Relaxed structures: P21/c Co2Al9(001) on F-43m SiC(110)

2 cells of Co2Al9(001) on 6 of SiC(110), with [100] along [1-10]; the film is strained by +5.0% and +0.4% in the plane and −1.2% along its normal. The learned potential PET-MAD placed the film on the substrate, for up to three pairs of terminations. DFT then relaxed up to 6 Å on each side of the interface, with the rest of the substrate held and the rest of the film rigid, and the same atoms of each slab alone.

The interface (54 Al, 72 C, 12 Co and 72 Si atoms), relaxed in r2SCAN+rVV10:
210
Lattice="6.1523 0 0 0 13.051 0 0 0 43.2" pbc="T T F"
C 3.074 1.129 6.933
C 6.15 1.129 6.933
C 3.074 5.479 6.933
C 6.15 5.479 6.933
C 3.074 9.83 6.933
C 6.15 9.83 6.933
Si 1.534 1.952 7.171
Si 4.611 1.952 7.171
Si 1.534 6.303 7.171
Si 4.611 6.303 7.171
Si 1.534 10.653 7.171
Si 4.611 10.653 7.171
Si 3.075 0.003 8.402
Si 6.151 0.003 8.402
C 1.536 3.291 8.44
C 4.612 3.291 8.44
Si 3.075 4.353 8.402
Si 6.151 4.353 8.402
C 1.536 7.641 8.44
C 4.612 7.641 8.44
Si 3.075 8.703 8.402
Si 6.151 8.703 8.402
C 1.536 11.992 8.44
C 4.612 11.992 8.44
C 3.075 1.084 9.985
C 6.151 1.084 9.985
Si 1.537 2.173 10.011
Si 4.613 2.173 10.011
C 3.075 5.435 9.985
C 6.151 5.435 9.985
Si 1.537 6.523 10.011
Si 4.613 6.523 10.011
C 3.075 9.785 9.985
C 6.151 9.785 9.985
Si 1.537 10.873 10.011
Si 4.613 10.873 10.011
Si 3.075 0.003 11.525
Si 6.151 0.003 11.525
C 1.536 3.267 11.529
C 4.613 3.267 11.529
Si 3.075 4.353 11.525
Si 6.151 4.353 11.525
C 1.536 7.617 11.529
C 4.613 7.617 11.529
Si 3.075 8.703 11.525
Si 6.151 8.703 11.525
C 1.536 11.967 11.529
C 4.613 11.967 11.529
C 0 1.088 13.064
C 3.076 1.088 13.064
Si 1.538 2.175 13.064
Si 4.614 2.175 13.064
C 0 5.438 13.064
C 3.076 5.438 13.064
Si 1.538 6.526 13.064
Si 4.614 6.526 13.064
C 0 9.788 13.064
C 3.076 9.788 13.064
Si 1.538 10.876 13.064
Si 4.614 10.876 13.064
Si 0 0 14.602
Si 3.076 0 14.602
C 1.538 3.263 14.602
C 4.614 3.263 14.602
Si 0 4.35 14.602
Si 3.076 4.35 14.602
C 1.538 7.613 14.602
C 4.614 7.613 14.602
Si 0 8.701 14.602
Si 3.076 8.701 14.602
C 1.538 11.963 14.602
C 4.614 11.963 14.602
C 0 1.088 16.14
C 3.076 1.088 16.14
Si 1.538 2.175 16.14
Si 4.614 2.175 16.14
C 0 5.438 16.14
C 3.076 5.438 16.14
Si 1.538 6.526 16.14
Si 4.614 6.526 16.14
C 0 9.788 16.14
C 3.076 9.788 16.14
Si 1.538 10.876 16.14
Si 4.614 10.876 16.14
Si 0 0 17.678
Si 3.076 0 17.678
C 1.538 3.263 17.678
C 4.614 3.263 17.678
Si 0 4.35 17.678
Si 3.076 4.35 17.678
C 1.538 7.613 17.678
C 4.614 7.613 17.678
Si 0 8.701 17.678
Si 3.076 8.701 17.678
C 1.538 11.963 17.678
C 4.614 11.963 17.678
C 0 1.095 19.2
C 3.076 1.092 19.215
Si 1.538 2.181 19.216
Si 4.614 2.181 19.219
C 0 5.44 19.21
C 3.077 5.437 19.237
Si 1.539 6.525 19.221
Si 4.614 6.528 19.228
C 0.001 9.777 19.232
C 3.076 9.783 19.205
Si 1.539 10.868 19.216
Si 4.614 10.865 19.203
Si 0 4.358 20.743
Si 3.07 8.697 20.743
C 4.614 11.954 20.721
Si 3.084 13.045 20.74
Si 6.149 13.043 20.716
C 1.539 3.269 20.76
C 4.617 3.271 20.763
Si 3.078 4.351 20.793
C 1.545 7.605 20.761
C 4.607 7.606 20.779
Si 0.001 8.689 20.791
C 1.537 11.967 20.751
C 0.01 1.087 22.222
C 3.05 9.796 22.25
Si 4.606 10.854 22.248
C 3.098 1.108 22.28
Si 1.547 2.154 22.279
Si 4.65 2.183 22.302
C 0.006 5.475 22.259
Si 1.543 6.538 22.317
Si 4.597 6.536 22.349
C 6.144 9.783 22.343
Si 1.516 10.88 22.293
C 3.078 5.415 22.382
Si 0.108 4.36 23.73
C 4.605 11.957 23.73
Si 3.102 13.02 23.746
Si 6.088 0.031 23.774
C 1.553 3.195 23.821
C 4.74 3.247 23.849
Si 3.001 8.713 23.81
C 1.483 7.586 23.855
C 4.55 7.642 23.86
C 1.515 11.996 23.857
Si 3.119 4.318 23.978
Si 6.109 8.694 23.965
Co 6.087 1.845 25.208
Al 1.763 10.482 25.262
Al 4.439 10.777 25.29
Al 1.344 6.341 25.439
Al 4.472 6.946 25.723
Al 1.538 0.053 25.81
Al 1.977 2.85 25.772
Al 5.031 3.884 25.795
Al 4.128 0.693 26.095
Co 5.988 9.365 26.219
Co 3.072 4.996 26.385
Co 3.134 11.659 27.059
Al 0.051 1.821 27.569
Al 3.953 9.351 27.56
Al 5.35 11.798 27.718
Al 0.117 7.729 27.805
Al 1.408 10.327 27.784
Al 3.637 2.954 27.921
Al 1.303 4.4 27.897
Al 4.853 5.409 28.051
Al 2.646 6.814 28.118
Al 2.44 0.345 28.358
Co 5.748 9.869 29.218
Co 5.646 3.525 29.29
Al 3.491 11.085 29.7
Al 4.787 1.218 29.839
Al 1.604 2.407 29.802
Al 4.64 7.763 29.849
Al 1.695 8.79 29.845
Al 0.522 12.04 30.102
Al 3.489 4.431 30.188
Al 0.482 5.61 30.161
Co 2.605 0.172 30.668
Co 2.605 6.697 30.668
Al 5.723 3.451 31.683
Al 5.723 9.976 31.683
Al 0.822 0.962 32.017
Al 3.245 2.229 31.983
Al 4.571 6.245 32.041
Al 0.822 7.488 32.017
Al 3.245 8.755 31.983
Al 4.571 12.77 32.041
Al 2.087 4.997 32.457
Al 2.087 11.523 32.457
Co 5.2 1.747 33.39
Co 5.2 8.272 33.39
Al 1.152 2.869 33.935
Al 1.152 9.395 33.935
Al 4.29 3.999 33.989
Al 4.29 10.524 33.989
Al 3.092 0.743 34.186
Al 0.005 6.098 34.234
Al 3.092 7.268 34.186
Al 0.005 12.624 34.234
Co 2.156 5.015 34.937
Co 2.156 11.541 34.937
Al 5.285 1.75 35.803
Al 5.285 8.275 35.803
Al 2.774 2.935 36.09
Al 2.774 9.461 36.09
Al 0.218 4.264 36.19
Al 4.109 5.633 36.209
Al 0.218 10.79 36.19
Al 4.109 12.159 36.209
Al 1.548 0.434 36.343
Al 1.548 6.96 36.343

The strained slab of P21/c Co2Al9(001) alone (54 Al and 12 Co atoms), relaxed in r2SCAN+rVV10:
66
Lattice="6.1523 0 0 0 13.051 0 0 0 25.6" pbc="T T F"
Co 6.086 1.774 7.246
Co 6.087 8.299 7.246
Al 4.598 3.531 7.341
Al 4.598 10.057 7.341
Al 1.589 3.364 7.385
Al 1.589 9.889 7.385
Al 1.431 0.043 7.633
Al 1.431 6.568 7.633
Al 4.398 0.247 7.656
Al 4.398 6.773 7.656
Co 3.028 4.956 8.427
Co 3.028 11.482 8.427
Al 0.03 1.727 9.498
Al 0.03 8.253 9.498
Al 3.672 2.917 9.843
Al 3.672 9.443 9.843
Al 1.388 4.286 9.999
Al 4.926 5.345 9.967
Al 1.388 10.811 9.999
Al 4.927 11.87 9.967
Al 2.622 0.233 10.187
Al 2.621 6.759 10.187
Co 5.68 3.431 11.253
Co 5.68 9.957 11.253
Al 1.632 2.241 11.731
Al 1.632 8.767 11.731
Al 4.737 1.161 11.765
Al 4.737 7.686 11.765
Al 3.513 4.382 12.141
Al 3.513 10.908 12.141
Al 0.465 5.574 12.151
Al 0.465 12.099 12.151
Co 2.618 0.137 12.652
Co 2.618 6.662 12.652
Al 5.735 3.416 13.666
Al 5.735 9.942 13.666
Al 0.835 0.927 14.001
Al 3.258 2.195 13.967
Al 4.584 6.21 14.025
Al 0.835 7.453 14.001
Al 3.258 8.72 13.967
Al 4.584 12.735 14.025
Al 2.1 4.962 14.441
Al 2.1 11.488 14.441
Co 5.213 1.712 15.373
Co 5.213 8.237 15.373
Al 1.165 2.834 15.918
Al 1.165 9.36 15.918
Al 4.303 3.964 15.973
Al 4.303 10.49 15.973
Al 3.105 0.708 16.17
Al 0.018 6.063 16.218
Al 3.105 7.234 16.17
Al 0.018 12.589 16.218
Co 2.169 4.981 16.921
Co 2.169 11.506 16.921
Al 5.298 1.715 17.787
Al 5.298 8.241 17.787
Al 2.786 2.9 18.074
Al 2.786 9.426 18.074
Al 0.23 4.229 18.174
Al 4.122 5.599 18.193
Al 0.23 10.755 18.174
Al 4.122 12.124 18.193
Al 1.561 0.4 18.327
Al 1.561 6.925 18.327

The interface (54 Al, 72 C, 12 Co and 72 Si atoms), relaxed in r2SCAN+rVV10:
210
Lattice="6.1523 0 0 0 13.051 0 0 0 43.2" pbc="T T F"
C 3.074 1.129 6.704
C 6.15 1.129 6.704
C 3.074 5.479 6.704
C 6.15 5.479 6.704
C 3.074 9.83 6.704
C 6.15 9.83 6.704
Si 1.534 1.952 6.942
Si 4.611 1.952 6.942
Si 1.534 6.303 6.942
Si 4.611 6.303 6.942
Si 1.534 10.653 6.942
Si 4.611 10.653 6.942
Si 3.075 0.003 8.173
Si 6.151 0.003 8.173
C 1.536 3.291 8.211
C 4.612 3.291 8.211
Si 3.075 4.353 8.173
Si 6.151 4.353 8.173
C 1.536 7.641 8.211
C 4.612 7.641 8.211
Si 3.075 8.703 8.173
Si 6.151 8.703 8.173
C 1.536 11.992 8.211
C 4.612 11.992 8.211
C 3.075 1.084 9.755
C 6.151 1.084 9.755
Si 1.537 2.173 9.782
Si 4.613 2.173 9.782
C 3.075 5.435 9.755
C 6.151 5.435 9.755
Si 1.537 6.523 9.782
Si 4.613 6.523 9.782
C 3.075 9.785 9.755
C 6.151 9.785 9.755
Si 1.537 10.873 9.782
Si 4.613 10.873 9.782
Si 3.075 0.003 11.296
Si 6.151 0.003 11.296
C 1.536 3.267 11.3
C 4.613 3.267 11.3
Si 3.075 4.353 11.296
Si 6.151 4.353 11.296
C 1.536 7.617 11.3
C 4.613 7.617 11.3
Si 3.075 8.703 11.296
Si 6.151 8.703 11.296
C 1.536 11.967 11.3
C 4.613 11.967 11.3
C 0 1.088 12.835
C 3.076 1.088 12.835
Si 1.538 2.175 12.835
Si 4.614 2.175 12.835
C 0 5.438 12.835
C 3.076 5.438 12.835
Si 1.538 6.526 12.835
Si 4.614 6.526 12.835
C 0 9.788 12.835
C 3.076 9.788 12.835
Si 1.538 10.876 12.835
Si 4.614 10.876 12.835
Si 0 0 14.373
Si 3.076 0 14.373
C 1.538 3.263 14.373
C 4.614 3.263 14.373
Si 0 4.35 14.373
Si 3.076 4.35 14.373
C 1.538 7.613 14.373
C 4.614 7.613 14.373
Si 0 8.701 14.373
Si 3.076 8.701 14.373
C 1.538 11.963 14.373
C 4.614 11.963 14.373
C 0 1.088 15.911
C 3.076 1.088 15.911
Si 1.538 2.175 15.911
Si 4.614 2.175 15.911
C 0 5.438 15.911
C 3.076 5.438 15.911
Si 1.538 6.526 15.911
Si 4.614 6.526 15.911
C 0 9.788 15.911
C 3.076 9.788 15.911
Si 1.538 10.876 15.911
Si 4.614 10.876 15.911
Si 0 0 17.449
Si 3.076 0 17.449
C 1.538 3.263 17.449
C 4.614 3.263 17.449
Si 0 4.35 17.449
Si 3.076 4.35 17.449
C 1.538 7.613 17.449
C 4.614 7.613 17.449
Si 0 8.701 17.449
Si 3.076 8.701 17.449
C 1.538 11.963 17.449
C 4.614 11.963 17.449
C 3.075 1.091 18.979
C 6.151 1.089 18.97
Si 1.536 2.178 18.975
Si 4.614 2.179 18.977
C 6.151 5.449 18.997
C 3.075 5.452 18.985
Si 1.535 6.538 19.002
Si 4.615 6.535 18.995
C 3.074 9.775 18.995
C 6.15 9.779 19.002
Si 1.537 10.864 18.987
Si 4.611 10.865 18.993
C 1.537 3.284 20.492
C 4.61 3.282 20.498
Si 3.068 4.367 20.517
Si 6.148 4.355 20.532
C 1.539 11.951 20.517
C 4.612 11.958 20.528
Si 3.073 13.034 20.497
Si 6.151 13.036 20.487
C 1.529 7.61 20.568
C 4.614 7.6 20.554
Si 3.08 8.696 20.55
Si 6.147 8.702 20.561
C 0.005 1.114 21.962
C 3.071 1.124 21.998
Si 1.524 2.181 21.995
Si 4.607 2.171 22
C 3.041 5.431 22.081
C 6.132 5.397 22.131
Si 1.505 6.514 22.131
Si 4.602 6.494 22.102
C 0.004 9.836 22.108
C 3.103 9.811 22.081
Si 1.568 10.884 22.083
Si 4.631 10.918 22.117
Si 3.134 0.022 23.479
Si 0.11 0.061 23.49
C 4.522 3.188 23.54
C 1.632 12.032 23.546
C 1.476 3.133 23.578
Si 6.09 4.189 23.617
Si 2.991 4.264 23.565
C 4.625 7.593 23.593
C 1.5 7.654 23.609
Si 3.076 8.662 23.575
Si 6.12 8.711 23.616
C 4.683 12.11 23.585
Al 1.102 1.776 25.172
Al 4.045 2.335 25.262
Al 4.697 6.674 25.374
Al 1.984 11.659 25.474
Al 1.346 7.411 25.577
Al 4.886 12.525 25.554
Al 3.527 9.358 25.846
Al 2.656 5.022 25.883
Al 6.111 10.066 26.012
Al 6.107 4.214 26.21
Co 3 0.609 26.599
Co 3.092 7.138 27.113
Al 5.274 1.689 27.476
Al 2.16 2.86 27.49
Al 5.242 8.091 27.633
Al 0.796 12.614 27.676
Al 1.925 9.206 27.767
Al 3.889 11.373 27.753
Al 4.155 5.056 27.976
Al 1.034 6.07 27.975
Co 0.023 3.875 28.539
Co 6.084 10.31 28.494
Al 3.089 0.57 29.251
Al 3.146 7.087 29.493
Al 0.658 1.821 29.747
Al 4.365 2.998 29.767
Al 4.317 9.588 29.805
Al 1.901 10.874 29.843
Al 1.989 4.267 29.871
Al 0.571 8.295 29.872
Al 5.582 12.084 30.107
Al 5.638 5.532 30.225
Co 2.591 2.269 31.187
Co 2.591 8.795 31.187
Al 1.702 0.001 31.696
Al 4.727 1.137 31.688
Al 1.702 6.526 31.696
Al 4.727 7.663 31.688
Al 0.467 3.258 32.05
Al 3.589 4.373 32.092
Al 0.467 9.784 32.05
Al 3.589 10.899 32.092
Co 5.721 5.531 32.578
Co 5.721 12.057 32.578
Al 2.613 2.319 33.602
Al 2.613 8.844 33.602
Al 0.264 0.926 33.862
Al 3.889 6.391 33.873
Al 0.264 7.452 33.862
Al 3.889 12.916 33.873
Al 1.597 5.009 33.95
Al 1.597 11.534 33.95
Al 5.199 3.85 34.312
Al 5.199 10.376 34.312
Co 2.189 0.537 35.382
Co 2.189 7.063 35.382
Al 3.835 2.125 36.114
Al 0.829 2.409 36.081
Al 3.835 8.65 36.114
Al 0.829 8.934 36.081
Al 3.555 5.394 36.401
Al 0.503 5.694 36.366
Al 3.555 11.92 36.401
Al 0.503 12.22 36.366
Co 5.266 3.885 36.565
Co 5.266 10.411 36.565

The strained slab of P21/c Co2Al9(001) alone (54 Al and 12 Co atoms), relaxed in r2SCAN+rVV10:
66
Lattice="6.1523 0 0 0 13.051 0 0 0 25.6" pbc="T T F"
Al 3.615 2.574 7.246
Al 3.615 9.099 7.247
Al 1.012 1.211 7.366
Al 4.942 6.393 7.364
Al 1.012 7.736 7.366
Al 4.942 12.918 7.364
Al 2.376 4.981 7.497
Al 2.377 11.507 7.497
Al 6.036 3.85 7.79
Al 6.036 10.375 7.79
Co 2.988 0.576 8.608
Co 2.988 7.101 8.608
Al 5.133 1.663 9.363
Al 2.085 2.833 9.423
Al 5.133 8.188 9.363
Al 2.086 9.358 9.423
Al 4.009 4.957 9.629
Al 0.862 6.091 9.587
Al 4.009 11.482 9.629
Al 0.862 12.616 9.586
Co 6.111 3.835 10.219
Co 6.111 10.361 10.219
Al 3.063 0.569 11.121
Al 3.064 7.095 11.122
Al 0.582 1.806 11.556
Al 4.328 3.06 11.576
Al 1.909 4.327 11.634
Al 0.582 8.332 11.556
Al 4.328 9.585 11.576
Al 1.909 10.853 11.634
Al 5.58 5.557 11.909
Al 5.58 12.082 11.909
Co 2.555 2.27 12.939
Co 2.555 8.795 12.939
Al 1.667 0.001 13.448
Al 4.691 1.137 13.44
Al 1.667 6.526 13.448
Al 4.691 7.663 13.44
Al 0.431 3.258 13.803
Al 3.554 4.373 13.844
Al 0.431 9.784 13.803
Al 3.554 10.899 13.844
Co 5.686 5.532 14.33
Co 5.686 12.057 14.33
Al 2.577 2.319 15.354
Al 2.577 8.844 15.354
Al 0.229 0.927 15.614
Al 3.853 6.391 15.625
Al 0.229 7.452 15.614
Al 3.853 12.917 15.625
Al 1.562 5.009 15.702
Al 1.562 11.534 15.702
Al 5.164 3.851 16.064
Al 5.164 10.376 16.064
Co 2.153 0.537 17.134
Co 2.153 7.063 17.134
Al 0.794 2.409 17.834
Al 0.794 8.935 17.834
Al 3.799 2.125 17.866
Al 3.799 8.65 17.866
Al 0.467 5.695 18.118
Al 0.467 12.22 18.118
Al 3.52 5.395 18.152
Al 3.52 11.92 18.152
Co 5.23 3.885 18.317
Co 5.23 10.411 18.317
